Relaxed structures from a DFT study of Zn on Ga's site at the Ga core of the 90° Shockley partial in GaAs (F-43m)

They can include metastable forms and reference structures, such as a clean host or a free molecule. Learned potentials proposed many of the starting structures, and made any amorphous part.

The defect in the dipole's cell (As288Ga287Zn, charge +3), relaxed in r2SCAN:
576
Lattice="19.6274 -19.6999 0.0151 21.968 19.6999 -0.0305 0 0 16.0337" pbc="T T T"
As 15.68 -13.536 0.01
Ga 17.998 -12.711 0.01
As 10.979 -10.267 0.018
As 17.966 -10.251 0.008
As 24.877 -10.231 0.003
Ga 13.308 -9.426 0.005
Ga 20.284 -9.434 0.005
As 20.32 -6.975 0.005
As 27.199 -6.98 0.003
Ga 15.693 -6.161 0.006
Ga 22.637 -6.15 0.002
Ga 29.503 -6.192 0.018
Ga 8.605 -6.136 0.007
As 15.816 -3.696 0.009
As 22.757 -3.691 -0.001
As 29.562 -3.737 0.009
Ga 18.18 -2.876 0.003
As 3.427 -0.434 0.021
As 18.497 -0.426 0.021
Ga 20.838 0.426 -0.002
Ga 14.356 0.665 0.009
As 35.449 2.822 0
As 21.132 2.872 -0.005
Ga 23.471 3.71 -0.008
Ga 37.758 3.707 -0.015
As 30.6 6.097 0.027
As 16.691 6.185 -0.001
As 23.579 6.163 -0.005
Ga 32.938 6.943 -0.004
Ga 19 6.987 -0.007
Ga 25.912 6.972 -0.002
As 12.137 9.431 -0.012
As 19.017 9.433 -0.001
As 25.948 9.433 -0.006
Ga 14.434 10.221 0.024
Ga 28.275 10.249 0.005
Ga 21.318 10.258 -0.011
As 21.278 12.714 -0.015
As 28.253 12.718 -0.013
Ga 16.692 13.469 -0.013
Ga 23.581 13.532 -0.02
Ga 18.854 16.799 -0.025
Ga 30.587 3.612 0.081
As 14.407 12.655 0.066
Ga 31.874 -3.012 0.212
As 32.435 -0.625 0.72
As 34.729 -0.618 1.736
Zn 10.982 0.715 1.738
As 12.181 -3.575 1.905
As 28.788 -0.475 1.943
Ga 24.321 0.429 1.93
As 10.938 3.066 1.922
Ga 6.495 3.763 1.933
As 16.988 -16.819 2.007
Ga 19.288 -15.983 2.01
As 19.17 -13.533 2.01
As 26.047 -13.502 1.993
Ga 14.469 -12.754 2.015
Ga 21.47 -12.709 2.007
As 14.464 -10.271 2.011
As 21.437 -10.257 2.006
As 28.305 -10.246 2
Ga 30.614 -9.494 2.002
Ga 9.812 -9.422 2.025
Ga 16.796 -9.443 2.015
Ga 23.736 -9.428 2.007
As 30.605 -7.072 2.007
As 16.835 -6.971 2.021
As 23.766 -6.978 2.004
As 9.819 -6.928 2.01
Ga 19.173 -6.159 2.01
Ga 26.07 -6.166 2.001
Ga 12.156 -6.075 1.97
As 5.013 -3.7 2.014
As 19.296 -3.697 2.015
As 26.163 -3.713 1.995
Ga 35.108 -3.036 2.004
Ga 7.338 -2.883 2.031
Ga 14.605 -2.875 1.975
Ga 21.637 -2.861 1.999
Ga 28.468 -2.929 2.01
As 6.974 -0.414 1.987
As 21.959 -0.413 1.984
Ga 4.57 0.431 1.991
Ga 17.382 0.427 2.018
Ga 39.281 0.43 1.966
As 4.245 2.88 1.989
As 17.676 2.871 2
As 24.63 2.873 1.983
Ga 34.157 3.566 2.004
Ga 20.007 3.7 1.996
Ga 27.007 3.666 1.993
Ga 13.206 3.836 2.019
As 27.084 6.133 1.996
As 34.101 6.065 1.992
As 13.268 6.249 1.997
As 20.114 6.152 1.999
Ga 29.434 6.929 2.037
Ga 8.699 7.029 1.965
Ga 15.575 6.999 2.011
Ga 22.43 6.983 1.997
As 15.581 9.429 2.023
As 22.466 9.439 1.996
As 29.457 9.415 2.01
Ga 17.874 10.246 2.005
Ga 24.782 10.257 1.995
As 17.835 12.69 2.003
As 24.754 12.718 1.989
Ga 20.12 13.524 1.992
Ga 27.071 13.536 1.991
As 20.011 15.977 1.979
Ga 22.29 16.814 1.974
As 21.976 19.272 1.976
Ga 32.891 -6.296 2.113
As 14.973 -0.414 2.061
As 31.709 2.768 2.134
As 32.855 -3.867 2.237
Ga 31.034 0.395 2.448
As 11.439 -0.37 3.857
As 38.085 -0.431 3.908
Ga 27.642 0.405 3.897
Ga 35.697 0.413 3.873
As 20.448 -16.824 4.011
Ga 22.73 -15.983 4.012
As 15.676 -13.547 4.013
As 22.617 -13.538 4.012
Ga 17.996 -12.721 4.012
Ga 24.901 -12.71 4.007
As 10.978 -10.279 4.024
As 17.969 -10.262 4.012
As 24.864 -10.269 4.008
Ga 27.154 -9.462 4.004
Ga 13.3 -9.41 4.008
Ga 20.285 -9.442 4.01
As 20.324 -6.984 4.007
As 27.155 -7.034 4.006
As 13.317 -6.917 3.993
Ga 29.466 -6.327 4.01
Ga 22.637 -6.154 4.005
Ga 8.652 -6.082 4.022
Ga 15.669 -6.121 4.017
As 29.458 -3.915 3.998
As 36.241 -3.766 4.027
As 22.755 -3.7 3.998
As 8.658 -3.573 4.017
As 15.751 -3.642 4.021
Ga 3.793 -2.893 4.011
Ga 18.138 -2.86 4.006
Ga 25.07 -2.873 3.994
Ga 11.091 -2.826 3.986
As 3.477 -0.43 3.998
As 18.44 -0.409 4.044
As 25.34 -0.422 3.966
Ga 1.141 0.424 3.988
Ga 20.825 0.425 3.996
Ga 7.566 0.651 4.04
As 28.146 2.826 4.02
As 14.26 2.901 3.994
As 21.133 2.87 3.995
As 35.42 2.854 3.991
As 7.604 3.039 4.002
Ga 16.584 3.701 4.013
Ga 23.476 3.701 3.987
Ga 37.757 3.696 3.974
Ga 9.898 3.847 3.95
As 16.673 6.15 4.014
As 23.585 6.16 3.995
As 9.83 6.263 3.989
Ga 32.939 6.928 4.005
Ga 12.134 7.033 4.005
Ga 18.982 6.968 4.005
Ga 25.92 6.975 3.997
As 19.011 9.418 4.004
As 25.96 9.443 3.997
As 12.127 9.455 4.009
Ga 14.44 10.204 4.037
Ga 21.311 10.251 4.001
Ga 28.291 10.268 4.007
As 21.275 12.706 3.996
As 28.287 12.752 3.994
Ga 16.692 13.485 4.015
Ga 23.577 13.526 3.991
As 23.464 15.983 3.981
Ga 18.857 16.817 3.975
Ga 13.862 0.472 4.071
Ga 30.57 3.604 4.129
As 30.594 6.088 4.069
As 14.423 12.629 4.076
Ga 31.668 -3.041 4.24
As 31.151 -0.638 4.768
As 28.847 -0.622 5.756
As 34.783 -0.481 5.922
Ga 39.258 0.421 5.92
Ga 10.85 0.666 5.919
As 16.967 -16.826 6.01
Ga 19.275 -15.994 6.013
As 19.16 -13.542 6.018
As 26.044 -13.487 6.028
Ga 14.508 -12.712 6.018
Ga 21.463 -12.719 6.019
As 21.429 -10.266 6.016
As 14.483 -10.244 6.008
As 28.304 -10.23 6.014
Ga 30.61 -9.468 6.032
Ga 9.812 -9.427 6.03
Ga 16.811 -9.43 6.011
Ga 23.727 -9.439 6.011
As 16.848 -6.966 6.003
As 23.752 -6.992 6.01
As 30.604 -7.043 6.037
As 9.819 -6.934 6.029
Ga 19.182 -6.154 6.006
Ga 26.055 -6.194 6.01
Ga 12.165 -6.102 6.021
As 26.123 -3.751 6.007
As 5.006 -3.708 6.013
As 19.303 -3.696 5.996
As 12.215 -3.608 6.028
Ga 28.423 -3.024 5.982
Ga 7.328 -2.892 6.003
Ga 21.642 -2.863 5.998
Ga 35.083 -2.943 6.014
As 21.953 -0.415 5.989
Ga 4.533 0.434 6.013
Ga 24.285 0.44 5.981
As 4.24 2.885 6.007
As 17.687 2.868 6.013
As 24.609 2.881 5.999
As 10.962 3.053 5.998
Ga 20.013 3.695 6
Ga 26.971 3.693 5.995
Ga 34.238 3.683 6.034
Ga 13.284 3.804 6.024
As 34.155 6.144 6.008
As 13.265 6.225 6.006
As 20.12 6.151 6.006
As 27.071 6.152 6.009
Ga 8.696 7.044 6
Ga 15.574 6.992 6.025
Ga 22.435 6.978 6.001
Ga 29.417 6.956 6.046
As 15.581 9.424 6.04
As 22.469 9.436 6.003
As 29.451 9.432 6.02
Ga 17.879 10.235 6.01
Ga 24.786 10.251 6.002
As 17.845 12.676 6.007
As 24.754 12.713 5.995
Ga 20.124 13.533 5.998
Ga 27.07 13.528 5.996
As 20.015 15.99 5.984
Ga 22.297 16.824 5.984
As 21.992 19.283 5.953
Ga 32.901 -6.282 6.091
Ga 14.615 -2.793 6.051
As 6.9 -0.424 6.071
Ga 17.277 0.432 6.053
As 31.909 2.82 6.148
Ga 6.484 3.781 6.05
As 32.869 -3.852 6.169
As 14.852 -0.327 6.163
Ga 32.554 0.441 6.455
As 10.178 -0.456 7.914
As 25.493 -0.417 7.922
Ga 27.892 0.418 7.888
Ga 35.939 0.389 7.876
As 20.438 -16.825 8.018
Ga 22.718 -15.987 8.029
As 15.681 -13.537 8.025
As 22.62 -13.534 8.022
Ga 17.999 -12.713 8.024
Ga 24.894 -12.668 8.024
As 10.979 -10.269 8.038
As 17.967 -10.253 8.019
As 24.875 -10.228 8.017
Ga 13.312 -9.438 8.018
Ga 20.285 -9.434 8.019
Ga 27.172 -9.412 8.014
As 13.353 -6.963 8.001
As 20.32 -6.975 8.015
As 27.196 -6.971 8.018
Ga 8.594 -6.155 8.036
Ga 15.697 -6.151 8.01
Ga 29.503 -6.19 8.034
Ga 22.637 -6.149 8.014
As 36.235 -3.788 8.001
As 8.509 -3.689 8.04
As 15.822 -3.687 7.997
As 22.756 -3.689 8.006
As 29.561 -3.735 8.026
Ga 3.821 -2.875 8.03
Ga 10.841 -2.877 7.962
Ga 18.184 -2.869 8.004
Ga 25.076 -2.857 8.003
As 18.513 -0.423 7.982
As 38.24 -0.435 7.959
Ga 1.141 0.422 8.007
Ga 20.842 0.428 7.979
As 35.451 2.823 8.016
As 7.637 2.931 8.024
As 21.138 2.873 8.005
As 28.18 2.855 7.976
As 14.376 3.016 8.032
Ga 23.473 3.71 8.003
Ga 37.762 3.707 8.001
Ga 9.87 3.844 8.032
Ga 16.659 3.773 8.023
As 30.599 6.096 8.044
As 16.717 6.202 8.025
As 23.58 6.163 8.01
As 9.84 6.259 7.996
Ga 32.937 6.942 8.014
Ga 12.143 7.023 8.015
Ga 19.014 7.004 8.014
Ga 25.912 6.971 8.014
As 12.135 9.442 8.011
As 19.029 9.447 8.017
As 25.946 9.432 8.012
Ga 14.436 10.226 8.045
Ga 28.271 10.243 8.025
Ga 21.327 10.271 8.008
As 21.287 12.725 8.003
As 28.245 12.711 8.011
Ga 16.695 13.473 8.005
Ga 23.59 13.543 8.001
As 23.485 16.001 7.989
Ga 18.858 16.801 7.992
As 3.512 -0.414 8.056
Ga 7.909 0.486 8.113
Ga 30.585 3.612 8.097
As 14.408 12.659 8.085
Ga 31.874 -3.012 8.229
Ga 13.869 0.64 8.29
As 32.433 -0.624 8.738
Ga 11.678 0.641 9.463
As 34.729 -0.616 9.751
As 12.257 -3.599 9.906
Ga 24.328 0.43 9.935
As 16.99 -16.818 10.023
Ga 19.291 -15.984 10.029
As 19.17 -13.532 10.026
As 26.04 -13.487 10.014
Ga 14.471 -12.756 10.031
Ga 21.47 -12.709 10.027
As 14.467 -10.274 10.028
As 21.435 -10.255 10.022
As 28.299 -10.224 10.015
Ga 30.611 -9.483 10.023
Ga 9.816 -9.413 10.046
Ga 16.799 -9.444 10.026
Ga 23.733 -9.424 10.024
As 30.604 -7.063 10.025
As 16.84 -6.975 10.024
As 23.762 -6.973 10.019
As 9.831 -6.918 10.034
Ga 19.176 -6.158 10.021
Ga 26.065 -6.159 10.017
Ga 12.181 -6.088 9.976
As 5.031 -3.678 10.042
As 19.303 -3.696 10.017
As 26.157 -3.705 10.011
Ga 35.109 -3.033 10.021
Ga 21.642 -2.858 10.009
Ga 28.464 -2.927 10.025
Ga 14.692 -2.823 9.987
As 28.781 -0.472 9.959
As 15.229 -0.408 10.028
As 21.973 -0.411 9.974
Ga 17.515 0.424 10.019
Ga 39.299 0.432 9.976
As 4.233 2.876 10.016
As 17.73 2.877 10.018
As 24.633 2.875 9.998
As 10.982 2.961 9.975
Ga 34.157 3.565 10.021
Ga 20.034 3.71 10.015
Ga 27.008 3.668 10.009
Ga 6.47 3.779 10.005
Ga 13.222 3.86 9.995
As 27.086 6.136 10.013
As 34.101 6.065 10.009
As 20.134 6.161 10.016
As 13.279 6.268 10.028
Ga 15.586 7.01 10.027
Ga 22.443 6.993 10.015
Ga 8.687 7.056 9.987
As 15.588 9.438 10.043
As 22.475 9.449 10.014
As 29.461 9.42 10.028
Ga 17.88 10.254 10.022
Ga 24.79 10.268 10.015
As 17.839 12.698 10.02
As 24.764 12.73 10.009
Ga 20.125 13.531 10.009
Ga 27.081 13.557 10.017
As 20.017 15.983 9.995
Ga 22.297 16.82 9.992
As 22.002 19.279 9.983
Ga 32.892 -6.291 10.131
Ga 7.346 -2.807 10.078
Ga 4.648 0.434 10.078
Ga 29.435 6.932 10.054
As 7.029 -0.345 10.211
As 31.707 2.768 10.15
As 32.855 -3.863 10.255
Ga 31.029 0.396 10.465
As 11.815 -0.377 11.722
Ga 11.189 -2.773 11.95
As 38.09 -0.429 11.915
Ga 27.636 0.406 11.916
Ga 35.701 0.415 11.886
As 20.443 -16.823 12.033
Ga 22.726 -15.985 12.038
As 15.677 -13.546 12.031
As 22.615 -13.538 12.032
Ga 17.997 -12.719 12.028
Ga 24.898 -12.703 12.03
As 10.981 -10.277 12.042
As 17.968 -10.259 12.028
As 24.859 -10.262 12.027
Ga 13.304 -9.411 12.025
Ga 20.285 -9.438 12.027
Ga 27.148 -9.449 12.02
As 20.321 -6.98 12.025
As 27.151 -7.023 12.023
As 13.328 -6.921 12.01
Ga 29.463 -6.322 12.028
Ga 22.634 -6.15 12.023
Ga 15.684 -6.138 12.026
Ga 8.674 -6.024 12.039
As 29.456 -3.91 12.015
As 36.242 -3.763 12.044
As 15.79 -3.669 12.026
As 22.751 -3.694 12.017
As 8.707 -3.507 12.04
Ga 3.792 -2.88 12.033
Ga 18.173 -2.866 12.025
Ga 25.067 -2.869 12.014
As 3.476 -0.42 12.039
As 18.568 -0.423 12.038
As 25.331 -0.417 11.987
Ga 1.147 0.426 12.011
Ga 14.101 0.429 12
Ga 20.906 0.427 12.016
As 28.144 2.827 12.037
As 14.306 2.889 11.966
As 21.158 2.877 12.016
As 35.421 2.855 12.007
As 7.576 3.002 12.009
Ga 16.601 3.709 12.007
Ga 23.492 3.709 12.009
Ga 37.758 3.697 11.991
Ga 9.835 3.858 11.968
As 16.69 6.155 12.025
As 23.597 6.168 12.014
As 9.84 6.275 11.972
Ga 32.939 6.929 12.022
Ga 18.993 6.975 12.017
Ga 25.929 6.985 12.015
Ga 12.132 7.051 12.02
As 19.017 9.423 12.02
As 12.129 9.469 12.028
As 25.97 9.455 12.014
Ga 21.316 10.256 12.018
Ga 28.302 10.288 12.023
As 21.278 12.71 12.013
As 28.309 12.776 12.012
Ga 16.694 13.489 12.032
Ga 23.579 13.532 12.009
As 23.465 15.987 11.999
Ga 18.858 16.82 11.991
Ga 30.569 3.605 12.146
As 30.594 6.09 12.086
Ga 14.442 10.212 12.053
As 14.425 12.636 12.094
Ga 31.666 -3.038 12.257
Ga 8.099 0.617 12.282
As 31.148 -0.636 12.785
Ga 10.343 0.66 13.332
As 28.843 -0.62 13.775
As 34.784 -0.48 13.935
Ga 39.248 0.42 13.934
As 10.923 2.977 13.939
Ga 13.199 3.76 13.927
As 16.963 -16.826 14.029
Ga 19.271 -15.992 14.033
As 19.159 -13.539 14.037
As 26.044 -13.49 14.043
Ga 14.507 -12.709 14.037
Ga 21.462 -12.716 14.035
As 21.427 -10.262 14.035
As 14.482 -10.24 14.03
As 28.302 -10.225 14.021
Ga 30.608 -9.464 14.048
Ga 9.816 -9.415 14.043
Ga 16.812 -9.431 14.032
Ga 23.726 -9.437 14.03
As 16.848 -6.968 14.028
As 23.75 -6.989 14.03
As 9.829 -6.92 14.038
Ga 19.182 -6.156 14.031
Ga 26.054 -6.193 14.031
Ga 12.173 -6.082 14.03
As 5.013 -3.705 14.023
As 19.308 -3.697 14.028
As 26.12 -3.749 14.027
As 12.226 -3.59 14.037
Ga 28.421 -3.023 14.001
Ga 21.647 -2.861 14.026
Ga 35.083 -2.942 14.03
Ga 7.319 -2.828 14.019
As 15.082 -0.425 14.047
As 21.966 -0.413 14.039
Ga 17.455 0.43 14.034
Ga 24.294 0.441 14.017
As 4.242 2.885 14.028
As 17.701 2.876 14.019
As 24.614 2.884 14.024
Ga 20.027 3.703 14.018
Ga 26.975 3.696 14.015
Ga 6.494 3.775 14.027
As 34.156 6.145 14.025
As 13.257 6.194 14.004
As 20.126 6.155 14.022
As 27.075 6.156 14.027
Ga 8.693 7.049 13.983
Ga 15.56 6.98 14.024
Ga 22.441 6.982 14.018
As 22.471 9.437 14.019
As 29.456 9.439 14.035
Ga 17.874 10.228 14.024
Ga 24.788 10.254 14.018
As 17.842 12.671 14.023
As 24.756 12.714 14.011
Ga 20.12 13.529 14.014
Ga 27.072 13.536 14.008
As 20.009 15.986 14.001
Ga 22.289 16.821 13.998
As 21.972 19.281 13.963
As 30.603 -7.039 14.055
Ga 32.901 -6.28 14.107
Ga 14.642 -2.877 14.058
As 6.824 -0.404 14.101
Ga 4.523 0.432 14.069
Ga 34.238 3.683 14.05
Ga 29.42 6.961 14.063
As 15.577 9.415 14.053
As 32.869 -3.85 14.185
As 31.91 2.821 14.164
Ga 32.555 0.441 14.47
As 10.492 -0.332 15.684
Ga 27.895 0.418 15.911
Ga 35.936 0.388 15.893
Ga 9.85 3.859 15.941
As 20.435 -16.823 16.038
Ga 22.719 -15.983 16.033
As 22.621 -13.532 16.039
Ga 24.899 -12.672 16.033
Ga 27.177 -9.424 16.031
As 13.341 -6.945 16.026
As 36.232 -3.791 16.018
As 8.531 -3.667 16.028
Ga 3.808 -2.888 16.032
Ga 25.078 -2.859 16.026
Ga 10.839 -2.767 15.951
As 25.497 -0.419 15.954
As 38.235 -0.437 15.976
Ga 1.087 0.42 16.03
Ga 8.084 0.439 16.003
As 7.65 2.892 16.001
As 28.183 2.855 15.996
As 14.282 3.044 16.006
Ga 16.635 3.752 16.02
As 9.834 6.269 15.981
Ga 12.139 7.009 16.007
As 23.472 15.989 16.004
